Relaxed surfaces of SrTh2N4Na2 (R-3m)

Miller indices refer to the conventional cell with roughly a = 3.8 Å, c = 35.9 Å. A slab's termination, or an adsorbate's site, needn't be the most stable one. Unless it was free, the lattice is the bulk crystal's, which may come from another functional.

A (0001) slab (4 N, 2 Na, 1 Sr and 2 Th atoms), relaxed in r2SCAN+rVV10:
9
Lattice="3.7553 0 0 -1.8776 3.2522 0 0 0 26.4919" pbc="T T F"
Na 0 0 7.765
N 0 2.168 9.011
Th 1.878 1.084 10.228
N 0 0 11.499
Sr 0 2.168 13.246
N 1.878 1.084 14.993
Th 0 0 16.264
N 0 2.168 17.481
Na 1.878 1.084 18.727

A (0001) slab (8 N, 4 Na, 2 Sr and 4 Th atoms), relaxed in r2SCAN+rVV10 with the first 10 atoms held:
18
Lattice="3.7553 0 0 -1.8776 3.2522 0 0 0 38.8531" pbc="T T F"
Sr 0 2.168 13.246
N 1.878 1.084 14.996
Th 0 0 16.263
N 0 2.168 17.504
Na 1.878 1.084 18.682
Na 0 2.168 20.171
N 1.878 1.084 21.349
Th 0 0 22.59
N 0 2.168 23.857
Sr 1.878 1.084 25.607
Na 0 0 7.765
N 0 2.168 9.011
Th 1.878 1.084 10.228
N 0 0 11.499
N 0 0 27.354
Th 0 2.168 28.625
N 1.878 1.084 29.842
Na 0 0 31.088
